Relaxed surfaces of PbPd9 (P4/mmm)

Miller indices refer to the conventional cell with roughly a = 4.0 Å, c = 19.6 Å. A slab's termination, or an adsorbate's site, needn't be the most stable one. Unless it was free, the lattice is the bulk crystal's, which may come from another functional.

A (001) slab (2 Pb and 18 Pd atoms, net moment 3.6 μB), relaxed in r2SCAN with the first 8 atoms held:
20
Lattice="4.0023 0 0 0 4.0023 0 0 0 31.974" pbc="T T F"
Pd 0 0 13.245
Pd 2.001 2.001 13.235
Pd 2.001 0 15.131
Pd 0 2.001 15.131
Pd 0 0 17.016
Pd 2.001 2.001 17.016
Pd 2.001 0 18.901
Pd 0 2.001 18.901
Pd 2.001 0 7.294
Pd 0 2.001 7.294
Pb 0 0 9.262
Pd 2.001 2.001 9.308
Pd 2.001 0 11.325
Pd 0 2.001 11.325
Pd 0 0 20.776
Pd 2.001 2.001 20.816
Pd 2.001 0 22.717
Pd 0 2.001 22.717
Pd 2.001 2.001 24.648
Pb 0 0 24.794

A (001) slab (2 Pb and 18 Pd atoms, net moment 4.6 μB), relaxed in r2SCAN with the first 8 atoms held:
20
Lattice="4.0023 0 0 0 4.0023 0 0 0 32.0059" pbc="T T F"
Pd 0 0 12.908
Pd 2.001 2.001 12.908
Pd 2.001 0 14.792
Pd 0 2.001 14.792
Pd 0 0 16.679
Pd 2.001 2.001 16.689
Pd 2.001 0 18.605
Pd 0 2.001 18.605
Pd 2.001 0 7.273
Pd 0 2.001 7.273
Pd 0 0 9.126
Pd 2.001 2.001 9.13
Pd 2.001 0 11.009
Pd 0 2.001 11.009
Pb 0 0 20.588
Pd 2.001 2.001 20.701
Pd 2.001 0 22.726
Pd 0 2.001 22.726
Pd 2.001 2.001 24.686
Pb 0 0 24.824

A (113) slab (8 Pb and 72 Pd atoms, net moment 17.2 μB), relaxed in r2SCAN:
80
Lattice="5.6601 0 0 2.8301 21.3712 0 0 0 24.4091" pbc="T T F"
Pd 2.83 12.298 7.447
Pd 5.66 12.276 7.446
Pd 1.419 1.947 7.453
Pd 4.241 1.947 7.453
Pb 2.83 20.921 7.578
Pd 5.66 20.966 7.843
Pd 1.415 10.037 7.922
Pd 4.245 10.037 7.922
Pd 4.235 18.543 8.302
Pd 7.086 18.543 8.302
Pd 2.83 7.796 8.432
Pd 5.66 7.796 8.426
Pb 5.66 16.096 8.552
Pd 2.83 16.154 8.786
Pd 1.412 5.529 8.883
Pd 4.248 5.529 8.883
Pd 4.252 13.755 9.272
Pd 7.068 13.755 9.272
Pd 2.83 3.267 9.365
Pd 5.66 3.273 9.356
Pd 1.4 0.915 9.919
Pd 4.26 0.915 9.919
Pd 2.83 11.385 9.931
Pd 5.66 11.381 9.939
Pd 2.83 19.865 10.338
Pb 5.66 19.863 10.393
Pd 1.416 9.036 10.462
Pd 4.244 9.036 10.462
Pd 4.252 17.436 10.888
Pd 7.068 17.436 10.888
Pd 2.83 6.718 10.953
Pd 5.66 6.722 10.956
Pd 1.414 4.41 11.43
Pd 4.246 4.41 11.43
Pb 2.83 15 11.381
Pd 5.66 15.041 11.351
Pd 4.244 12.617 11.946
Pd 7.076 12.617 11.946
Pd 2.83 2.11 11.964
Pd 5.66 2.098 11.962
Pd 2.83 10.279 12.447
Pd 5.66 10.266 12.445
Pd 4.244 21.131 12.463
Pd 7.076 21.131 12.463
Pd 1.416 7.967 12.979
Pd 4.244 7.967 12.979
Pb 2.83 18.748 13.028
Pd 5.66 18.707 13.058
Pd 2.83 5.655 13.453
Pd 5.66 5.659 13.456
Pd 4.252 16.312 13.521
Pd 7.068 16.312 13.521
Pd 1.414 3.341 13.947
Pd 4.246 3.341 13.947
Pb 5.66 13.885 14.016
Pd 2.83 13.883 14.071
Pd 2.83 0.996 14.47
Pd 5.66 0.992 14.478
Pd 4.23 11.462 14.49
Pd 7.09 11.462 14.49
Pd 5.66 9.11 15.044
Pd 2.83 9.104 15.053
Pd 4.252 19.993 15.137
Pd 7.068 19.993 15.137
Pd 1.418 6.848 15.526
Pd 4.243 6.848 15.526
Pd 2.83 17.594 15.623
Pb 5.66 17.651 15.857
Pd 2.83 4.58 15.983
Pd 5.66 4.58 15.977
Pd 4.235 15.205 16.107
Pd 7.086 15.205 16.107
Pd 1.415 2.34 16.488
Pd 4.245 2.34 16.488
Pd 5.66 12.782 16.566
Pb 2.83 12.827 16.831
Pd 2.83 0.101 16.964
Pd 5.66 0.078 16.962
Pd 1.411 10.43 16.956
Pd 4.249 10.43 16.956

A (100) slab (6 Pb and 54 Pd atoms, net moment 10.9 μB), relaxed in r2SCAN with the first 20 atoms held:
60
Lattice="4.0023 0 0 0 19.6123 0 0 0 24.4258" pbc="T T F"
Pd 2.001 0 11.212
Pb 0 2.082 11.212
Pd 2.001 4.109 11.212
Pd 0 6.035 11.212
Pd 2.001 7.921 11.212
Pd 0 9.806 11.212
Pd 2.001 11.691 11.212
Pd 0 13.578 11.212
Pd 2.001 15.504 11.212
Pb 0 17.53 11.212
Pd 0 0 13.213
Pd 2.001 2.058 13.213
Pd 0 4.109 13.213
Pd 2.001 6.025 13.213
Pd 0 7.921 13.213
Pd 2.001 9.806 13.213
Pd 0 11.691 13.213
Pd 2.001 13.587 13.213
Pd 0 15.504 13.213
Pd 2.001 17.554 13.213
Pb 0 2.137 7.063
Pb 0 17.475 7.063
Pd 2.001 0 7.23
Pd 2.001 4.118 7.303
Pd 0 6.045 7.315
Pd 2.001 7.919 7.306
Pd 0 9.806 7.299
Pd 2.001 11.693 7.306
Pd 0 13.567 7.315
Pd 2.001 15.495 7.303
Pd 0 0 9.148
Pd 2.001 2.031 9.159
Pd 0 4.055 9.218
Pd 2.001 9.806 9.249
Pd 0 15.558 9.218
Pd 2.001 17.581 9.159
Pd 2.001 6.01 9.256
Pd 0 7.924 9.251
Pd 0 11.688 9.251
Pd 2.001 13.603 9.256
Pd 2.001 0 15.237
Pd 2.001 4.096 15.2
Pd 0 6.01 15.183
Pd 2.001 7.904 15.175
Pd 0 9.806 15.171
Pd 2.001 11.709 15.175
Pd 0 13.602 15.183
Pd 2.001 15.516 15.2
Pb 0 2.068 15.299
Pb 0 17.545 15.299
Pd 2.001 6.038 17.132
Pd 0 7.92 17.118
Pd 2.001 9.806 17.107
Pd 0 11.692 17.118
Pd 2.001 13.575 17.132
Pd 0 0 17.209
Pd 2.001 2.081 17.215
Pd 0 4.138 17.176
Pd 0 15.474 17.176
Pd 2.001 17.531 17.215

A (112) slab (8 Pb and 72 Pd atoms, net moment 17.2 μB), relaxed in r2SCAN with the first 36 atoms held:
80
Lattice="5.6601 0 0 0 20.4128 0 0 0 26.5651" pbc="T T F"
Pd 0 7.852 10.978
Pd 2.83 7.852 10.978
Pd 1.415 13.719 11.198
Pd 4.245 13.719 11.198
Pd 0 20.036 11.548
Pb 2.83 20.059 11.555
Pd 1.415 5.649 11.814
Pd 4.245 5.649 11.814
Pd 0 11.476 12.023
Pd 2.83 11.485 12.026
Pd 1.415 17.666 12.337
Pd 4.245 17.666 12.337
Pd 0 3.435 12.648
Pd 2.83 3.444 12.651
Pd 1.415 9.271 12.86
Pd 4.245 9.271 12.86
Pb 0 15.273 13.119
Pd 2.83 15.296 13.126
Pd 1.415 1.201 13.476
Pd 4.245 1.201 13.476
Pd 0 7.067 13.697
Pd 2.83 7.067 13.697
Pd 1.415 12.934 13.917
Pd 4.245 12.934 13.917
Pb 0 19.274 14.274
Pd 2.83 19.251 14.267
Pd 1.415 4.864 14.534
Pd 4.245 4.864 14.534
Pd 0 10.7 14.745
Pd 2.83 10.691 14.742
Pd 1.415 16.881 15.056
Pd 4.245 16.881 15.056
Pd 2.83 2.65 15.367
Pd 0 2.659 15.37
Pd 1.415 8.486 15.579
Pd 4.245 8.486 15.579
Pd 0 4.832 7.406
Pd 2.83 4.831 7.416
Pd 1.415 2.621 8.128
Pd 4.245 2.621 8.128
Pd 0 8.557 8.399
Pd 2.83 8.566 8.384
Pb 0 0.272 8.641
Pd 2.83 0.37 8.869
Pd 1.417 6.383 9.1
Pd 4.243 6.383 9.1
Pd 0 12.229 9.424
Pd 2.83 12.208 9.424
Pd 1.403 18.438 9.67
Pd 4.257 18.438 9.67
Pd 0 4.174 9.992
Pd 2.83 4.163 9.999
Pd 1.415 10.054 10.132
Pd 4.245 10.054 10.132
Pb 2.83 16.013 10.238
Pd 0 16.089 10.429
Pd 1.397 1.926 10.777
Pd 4.263 1.926 10.777
Pb 2.83 14.514 15.832
Pd 0 14.52 15.885
Pd 1.426 0.415 16.178
Pd 4.235 0.415 16.178
Pd 0 6.28 16.422
Pd 2.83 6.284 16.419
Pd 1.402 12.188 16.596
Pd 4.258 12.188 16.596
Pd 0 18.468 16.945
Pd 1.42 4.111 17.139
Pd 4.241 4.111 17.139
Pb 2.83 18.534 17.142
Pd 0 9.955 17.47
Pd 2.83 9.962 17.462
Pd 1.404 16.136 17.735
Pd 4.256 16.136 17.735
Pd 1.414 7.773 18.167
Pd 4.246 7.773 18.167
Pd 2.83 13.793 18.494
Pb 0 13.875 18.765
Pd 1.417 11.518 19.185
Pd 4.244 11.518 19.185
